Relaxed crystal structures

Cu3O4 (Pm-3n), relaxed in r2SCAN+U:
{"group": "Pm-3n", "cell": {"a": 5.262}, "sites": [["Cu", "6c", 0.25, 0, 0.5], ["O", "8e", 0.25, 0.25, 0.25]]}
